Relaxed structures from a DFT study of Al(acac)(CH3) adsorbed on Ru(10-15)

They can include metastable forms and reference structures, such as a clean host or a free molecule. Learned potentials proposed many of the starting structures, and made any amorphous part.

A slab (AlC6H10O2Ru80), relaxed in rev-vdW-DF2 with the first 40 atoms held:
99
Lattice="12.5651 0 0 -1.1695 10.7792 0 0 0 25" pbc="T T F"
Ru 6.883 0.747 6
Ru 6.591 3.442 6
Ru 6.299 6.136 6
Ru 6.006 8.831 6
Ru 0.308 0.034 6.134
Ru 0.016 2.728 6.134
Ru -0.276 5.423 6.134
Ru -0.569 8.118 6.134
Ru 4.544 1.856 6.803
Ru 4.252 4.551 6.803
Ru 3.96 7.246 6.803
Ru 3.667 9.941 6.803
Ru 10.535 1.143 6.937
Ru 10.242 3.838 6.937
Ru 9.95 6.533 6.937
Ru 9.657 9.227 6.937
Ru 2.498 0.271 7.607
Ru 2.205 2.966 7.607
Ru 1.913 5.661 7.607
Ru 1.621 8.355 7.607
Ru 8.196 2.252 7.741
Ru 7.903 4.947 7.741
Ru 7.611 7.642 7.741
Ru 7.318 10.337 7.741
Ru 0.159 1.381 8.411
Ru -0.134 4.075 8.411
Ru -0.426 6.77 8.411
Ru -0.718 9.465 8.411
Ru 6.149 0.667 8.544
Ru 5.857 3.362 8.544
Ru 5.564 6.057 8.544
Ru 5.272 8.752 8.544
Ru 10.385 2.49 9.214
Ru 10.092 5.185 9.214
Ru 9.8 7.88 9.214
Ru 9.508 10.574 9.214
Ru 3.81 1.777 9.348
Ru 3.518 4.471 9.348
Ru 3.225 7.166 9.348
Ru 2.933 9.861 9.348
Ru 8.332 0.907 10.002
Ru 8.054 3.601 10.005
Ru 7.746 6.287 10.005
Ru 7.457 8.989 10.009
Ru 1.764 0.19 10.118
Ru 1.478 2.89 10.114
Ru 1.181 5.581 10.118
Ru 0.884 8.276 10.118
Ru 6.004 2.016 10.802
Ru 5.714 4.711 10.802
Ru 5.435 7.401 10.795
Ru 5.142 10.104 10.792
Ru 11.977 1.3 10.938
Ru 11.677 3.992 10.946
Ru 11.38 6.696 10.941
Ru 11.107 9.375 10.958
Ru 3.921 0.438 11.638
Ru 3.329 5.802 11.647
Ru 3.031 8.507 11.627
Ru 9.622 2.401 11.725
Ru 3.639 3.121 11.658
Ru 9.329 5.101 11.73
Ru 9.041 7.766 11.7
Ru 8.759 10.521 11.698
Ru 1.602 1.543 12.318
Ru 1.271 4.234 12.33
Ru 1.003 6.918 12.326
Ru 0.747 9.625 12.325
Ru 7.568 0.85 12.471
Ru 7.264 3.514 12.473
Ru 6.982 6.182 12.476
Ru 6.649 8.896 12.646
Ru 11.868 2.657 13.107
Ru 11.591 5.34 13.089
Ru 11.046 10.763 13.138
Ru 5.313 1.958 13.231
Ru 5.021 4.616 13.231
Ru 4.671 7.301 13.228
Ru 11.274 8.055 13.161
Ru 4.374 10.041 13.221
Al 8.87 9.161 13.941
C 5.767 8.83 14.634
H 10.751 2.273 14.877
O 10.122 8.082 14.933
H 5.302 7.848 15.025
H 5.071 9.682 15.005
C 11.309 8.716 15.245
O 8.89 10.424 15.243
C 11.293 0.195 15.262
C 11.31 10.181 15.297
H 6.589 8.959 15.36
C 11.324 1.651 15.631
H -0.331 10.646 15.651
H -0.22 2.034 15.767
H -0.317 6.886 15.885
H 0.692 8.345 16.068
C -0.331 7.952 16.151
H 10.748 1.821 16.558
H -0.659 8.052 17.202

A slab (AlC6H10O2Ru80), relaxed in rev-vdW-DF2 with the first 40 atoms held:
99
Lattice="12.5651 0 0 -1.1695 10.7792 0 0 0 25" pbc="T T F"
Ru 6.883 0.747 6
Ru 6.591 3.442 6
Ru 6.299 6.136 6
Ru 6.006 8.831 6
Ru 0.308 0.034 6.134
Ru 0.016 2.728 6.134
Ru -0.276 5.423 6.134
Ru -0.569 8.118 6.134
Ru 4.544 1.856 6.803
Ru 4.252 4.551 6.803
Ru 3.96 7.246 6.803
Ru 3.667 9.941 6.803
Ru 10.535 1.143 6.937
Ru 10.242 3.838 6.937
Ru 9.95 6.533 6.937
Ru 9.657 9.227 6.937
Ru 2.498 0.271 7.607
Ru 2.205 2.966 7.607
Ru 1.913 5.661 7.607
Ru 1.621 8.355 7.607
Ru 8.196 2.252 7.741
Ru 7.903 4.947 7.741
Ru 7.611 7.642 7.741
Ru 7.318 10.337 7.741
Ru 0.159 1.381 8.411
Ru -0.134 4.075 8.411
Ru -0.426 6.77 8.411
Ru -0.718 9.465 8.411
Ru 6.149 0.667 8.544
Ru 5.857 3.362 8.544
Ru 5.564 6.057 8.544
Ru 5.272 8.752 8.544
Ru 10.385 2.49 9.214
Ru 10.092 5.185 9.214
Ru 9.8 7.88 9.214
Ru 9.508 10.574 9.214
Ru 3.81 1.777 9.348
Ru 3.518 4.471 9.348
Ru 3.225 7.166 9.348
Ru 2.933 9.861 9.348
Ru 8.343 0.907 10.004
Ru 8.056 3.593 10.013
Ru 7.761 6.304 10.014
Ru 7.467 8.986 10.004
Ru 1.772 0.191 10.11
Ru 1.469 2.889 10.118
Ru 1.181 5.581 10.12
Ru 0.884 8.272 10.117
Ru 6 2.007 10.787
Ru 5.711 4.71 10.788
Ru 5.413 7.413 10.787
Ru 5.127 10.099 10.783
Ru 11.977 1.294 10.933
Ru 11.096 9.389 10.931
Ru 11.682 4.006 10.951
Ru 11.393 6.676 10.951
Ru 3.634 3.126 11.645
Ru 3.341 5.812 11.647
Ru 3.928 0.425 11.653
Ru 9.646 2.398 11.723
Ru 9.327 5.102 11.716
Ru 9.057 7.809 11.725
Ru 3.04 8.514 11.654
Ru 8.747 10.491 11.744
Ru 1.583 1.535 12.328
Ru 1.28 4.229 12.342
Ru 0.988 6.921 12.343
Ru 0.696 9.616 12.329
Ru 7.568 0.782 12.45
Ru 7.296 3.468 12.464
Ru 6.99 6.258 12.469
Ru 6.681 8.941 12.45
Ru 11.9 2.627 13.082
Ru 11.307 8.069 13.081
Ru 11.006 10.738 13.082
Ru 11.516 5.338 13.153
Ru 4.428 10.022 13.206
Ru 5.286 1.907 13.28
Ru 4.948 4.633 13.262
Ru 4.681 7.364 13.266
Al 8.865 5.032 14.176
O 7.802 3.542 14.622
O 7.496 6.241 14.632
H 5.914 1.238 14.916
H 5.241 8.072 14.947
C 6.494 3.477 15.012
C 6.21 5.999 15.024
H 11.508 5.335 15.219
C 5.749 4.671 15.292
C 10.41 5.211 15.457
C 6.078 2.183 15.619
C 5.519 7.167 15.641
H 4.869 4.569 15.935
H 10.39 4.304 16.085
H 10.185 6.093 16.079
H 6.909 1.764 16.21
H 5.174 2.282 16.232
H 4.618 6.874 16.193
H 6.22 7.704 16.303

A slab (AlC6H10O2Ru80), relaxed in rev-vdW-DF2 with the first 40 atoms held:
99
Lattice="12.5651 0 0 -1.1695 10.7792 0 0 0 25" pbc="T T F"
Ru 6.883 0.747 6
Ru 6.591 3.442 6
Ru 6.299 6.136 6
Ru 6.006 8.831 6
Ru 0.308 0.034 6.134
Ru 0.016 2.728 6.134
Ru -0.276 5.423 6.134
Ru -0.569 8.118 6.134
Ru 4.544 1.856 6.803
Ru 4.252 4.551 6.803
Ru 3.96 7.246 6.803
Ru 3.667 9.941 6.803
Ru 10.535 1.143 6.937
Ru 10.242 3.838 6.937
Ru 9.95 6.533 6.937
Ru 9.657 9.227 6.937
Ru 2.498 0.271 7.607
Ru 2.205 2.966 7.607
Ru 1.913 5.661 7.607
Ru 1.621 8.355 7.607
Ru 8.196 2.252 7.741
Ru 7.903 4.947 7.741
Ru 7.611 7.642 7.741
Ru 7.318 10.337 7.741
Ru 0.159 1.381 8.411
Ru -0.134 4.075 8.411
Ru -0.426 6.77 8.411
Ru -0.718 9.465 8.411
Ru 6.149 0.667 8.544
Ru 5.857 3.362 8.544
Ru 5.564 6.057 8.544
Ru 5.272 8.752 8.544
Ru 10.385 2.49 9.214
Ru 10.092 5.185 9.214
Ru 9.8 7.88 9.214
Ru 9.508 10.574 9.214
Ru 3.81 1.777 9.348
Ru 3.518 4.471 9.348
Ru 3.225 7.166 9.348
Ru 2.933 9.861 9.348
Ru 8.349 0.907 9.998
Ru 8.065 3.601 9.992
Ru 7.759 6.311 10.022
Ru 7.468 8.99 10.006
Ru 1.775 0.191 10.112
Ru 1.471 2.891 10.122
Ru 1.179 5.583 10.118
Ru 0.887 8.271 10.12
Ru 5.97 2.004 10.793
Ru 5.705 4.718 10.784
Ru 5.418 7.417 10.794
Ru 5.125 10.101 10.794
Ru 11.975 1.292 10.935
Ru 11.095 9.389 10.934
Ru 11.683 4.005 10.952
Ru 11.392 6.676 10.953
Ru 3.924 0.444 11.645
Ru 3.619 3.113 11.637
Ru 3.331 5.816 11.642
Ru 9.654 2.405 11.701
Ru 9.331 5.113 11.714
Ru 9.057 7.817 11.732
Ru 3.042 8.517 11.659
Ru 8.746 10.493 11.745
Ru 1.578 1.533 12.325
Ru 1.283 4.228 12.34
Ru 0.981 6.919 12.346
Ru 0.704 9.613 12.328
Ru 7.56 0.783 12.45
Ru 7.302 3.458 12.416
Ru 6.982 6.236 12.495
Ru 6.682 8.928 12.462
Ru 11.902 2.626 13.085
Ru 11.309 8.069 13.085
Ru 11.007 10.74 13.086
Ru 11.502 5.331 13.158
Ru 4.671 7.386 13.228
Ru 4.444 10.048 13.222
Ru 5.388 2.008 13.306
Ru 4.994 4.707 13.265
Al 8.85 4.851 14.195
O 7.933 3.263 14.465
O 7.394 5.899 14.668
C 6.652 2.904 14.967
C 6.125 5.443 15.043
H 11.513 5.327 15.209
H 5.352 7.488 15.249
C 5.802 4.063 15.257
C 10.422 5.133 15.435
H 7.351 0.987 15.68
C 5.393 6.511 15.813
H 4.954 3.868 15.922
C 6.771 1.846 16.045
H 10.135 6.004 16.048
H 10.458 4.233 16.07
H 4.377 6.205 16.091
H 5.779 1.49 16.363
H 5.959 6.781 16.724
H 7.284 2.268 16.93

A slab (AlC6H10O2Ru80), relaxed in rev-vdW-DF2 with the first 40 atoms held:
99
Lattice="12.5651 0 0 -1.1695 10.7792 0 0 0 25" pbc="T T F"
Ru 6.883 0.747 6
Ru 6.591 3.442 6
Ru 6.299 6.136 6
Ru 6.006 8.831 6
Ru 0.308 0.034 6.134
Ru 0.016 2.728 6.134
Ru -0.276 5.423 6.134
Ru -0.569 8.118 6.134
Ru 4.544 1.856 6.803
Ru 4.252 4.551 6.803
Ru 3.96 7.246 6.803
Ru 3.667 9.941 6.803
Ru 10.535 1.143 6.937
Ru 10.242 3.838 6.937
Ru 9.95 6.533 6.937
Ru 9.657 9.227 6.937
Ru 2.498 0.271 7.607
Ru 2.205 2.966 7.607
Ru 1.913 5.661 7.607
Ru 1.621 8.355 7.607
Ru 8.196 2.252 7.741
Ru 7.903 4.947 7.741
Ru 7.611 7.642 7.741
Ru 7.318 10.337 7.741
Ru 0.159 1.381 8.411
Ru -0.134 4.075 8.411
Ru -0.426 6.77 8.411
Ru -0.718 9.465 8.411
Ru 6.149 0.667 8.544
Ru 5.857 3.362 8.544
Ru 5.564 6.057 8.544
Ru 5.272 8.752 8.544
Ru 10.385 2.49 9.214
Ru 10.092 5.185 9.214
Ru 9.8 7.88 9.214
Ru 9.508 10.574 9.214
Ru 3.81 1.777 9.348
Ru 3.518 4.471 9.348
Ru 3.225 7.166 9.348
Ru 2.933 9.861 9.348
Ru 8.343 0.91 10.008
Ru 8.04 3.593 9.998
Ru 7.741 6.294 9.995
Ru 7.458 8.991 10.023
Ru 1.773 0.191 10.113
Ru 1.468 2.885 10.122
Ru 1.186 5.572 10.115
Ru 0.89 8.274 10.121
Ru 6.01 2.009 10.802
Ru 5.717 4.716 10.803
Ru 5.424 7.398 10.797
Ru 5.131 10.104 10.811
Ru 11.678 4.009 10.95
Ru 11.401 6.695 10.941
Ru 11.974 1.29 10.959
Ru 11.113 9.393 10.956
Ru 3.931 0.41 11.647
Ru 3.622 3.128 11.649
Ru 3.351 5.805 11.632
Ru 9.076 7.803 11.646
Ru 9.628 2.415 11.731
Ru 9.308 5.105 11.692
Ru 3.046 8.502 11.65
Ru 8.749 10.506 11.723
Ru 1.587 1.532 12.331
Ru 1.3 4.215 12.334
Ru 1.022 6.906 12.325
Ru 0.697 9.626 12.344
Ru 7.551 0.833 12.482
Ru 7.247 3.485 12.468
Ru 6.67 8.896 12.522
Ru 7.067 6.2 12.613
Ru 11.912 2.673 13.089
Ru 11.407 8.022 13.093
Ru 5.298 1.933 13.225
Ru 4.992 4.589 13.227
Ru 11.382 5.367 13.177
Ru 4.659 7.315 13.237
Ru 4.417 10.035 13.235
Ru 11.003 10.755 13.162
Al 9.152 9.111 14.01
C 8.425 6.041 14.464
C 9.889 6.313 14.565
C 7.366 7.009 14.642
O 7.584 8.388 14.589
O 10.199 7.673 14.741
H 8.171 5.045 14.843
H 11.706 5.013 15.015
H 11.93 0.53 15.22
C 9.891 10.602 15.245
H 5.299 7.269 15.328
H 10.183 0.449 15.462
C 10.702 5.433 15.473
C 6.235 6.709 15.596
H 6.009 5.634 15.655
H 10.16 4.541 15.807
H 10.118 9.935 16.094
H 11.101 6.004 16.325
H 6.492 7.083 16.605

A slab (AlC6H10O2Ru80), relaxed in rev-vdW-DF2 with the first 40 atoms held:
99
Lattice="12.5651 0 0 -1.1695 10.7792 0 0 0 25" pbc="T T F"
Ru 6.883 0.747 6
Ru 6.591 3.442 6
Ru 6.299 6.136 6
Ru 6.006 8.831 6
Ru 0.308 0.034 6.134
Ru 0.016 2.728 6.134
Ru -0.276 5.423 6.134
Ru -0.569 8.118 6.134
Ru 4.544 1.856 6.803
Ru 4.252 4.551 6.803
Ru 3.96 7.246 6.803
Ru 3.667 9.941 6.803
Ru 10.535 1.143 6.937
Ru 10.242 3.838 6.937
Ru 9.95 6.533 6.937
Ru 9.657 9.227 6.937
Ru 2.498 0.271 7.607
Ru 2.205 2.966 7.607
Ru 1.913 5.661 7.607
Ru 1.621 8.355 7.607
Ru 8.196 2.252 7.741
Ru 7.903 4.947 7.741
Ru 7.611 7.642 7.741
Ru 7.318 10.337 7.741
Ru 0.159 1.381 8.411
Ru -0.134 4.075 8.411
Ru -0.426 6.77 8.411
Ru -0.718 9.465 8.411
Ru 6.149 0.667 8.544
Ru 5.857 3.362 8.544
Ru 5.564 6.057 8.544
Ru 5.272 8.752 8.544
Ru 10.385 2.49 9.214
Ru 10.092 5.185 9.214
Ru 9.8 7.88 9.214
Ru 9.508 10.574 9.214
Ru 3.81 1.777 9.348
Ru 3.518 4.471 9.348
Ru 3.225 7.166 9.348
Ru 2.933 9.861 9.348
Ru 8.343 0.901 10.008
Ru 8.042 3.596 10.024
Ru 7.742 6.292 9.994
Ru 7.455 8.994 9.999
Ru 1.763 0.189 10.123
Ru 1.48 2.889 10.114
Ru 1.179 5.583 10.121
Ru 0.892 8.286 10.114
Ru 6.008 2.012 10.811
Ru 5.717 4.721 10.796
Ru 5.423 7.396 10.803
Ru 5.135 10.108 10.801
Ru 11.4 6.684 10.941
Ru 11.971 1.308 10.959
Ru 11.701 3.986 10.956
Ru 11.098 9.367 10.95
Ru 3.913 0.44 11.649
Ru 3.646 3.123 11.647
Ru 9.368 5.102 11.646
Ru 3.33 5.827 11.634
Ru 9.628 2.392 11.723
Ru 9.018 7.788 11.692
Ru 3.055 8.511 11.651
Ru 8.753 10.486 11.732
Ru 1.581 1.538 12.335
Ru 1.282 4.219 12.348
Ru 1.013 6.946 12.323
Ru 0.724 9.638 12.328
Ru 7.553 0.81 12.48
Ru 7.254 3.522 12.525
Ru 6.659 8.932 12.468
Ru 7.059 6.242 12.61
Ru 11.691 5.385 13.093
Ru 11.04 10.72 13.088
Ru 5.298 1.92 13.238
Ru 11.879 2.631 13.161
Ru 4.948 4.638 13.232
Ru 4.689 7.366 13.226
Ru 11.102 7.977 13.177
Ru 4.421 10.034 13.227
Al 9.719 3.844 14.013
C 8.357 6.689 14.462
O 8.033 4.218 14.591
C 7.527 5.519 14.642
C 9.844 6.735 14.564
O 10.437 5.472 14.741
H 7.896 7.609 14.837
H 11.344 8.388 15.017
H 11.716 1.975 15.19
C 10.749 2.541 15.245
H 5.561 4.827 15.324
H 9.991 1.777 15.475
C 10.451 7.767 15.473
C 6.355 5.574 15.593
H 5.906 6.576 15.648
H 9.732 8.525 15.805
H 10.887 3.229 16.096
H 10.959 7.294 16.327
H 6.683 5.266 16.604
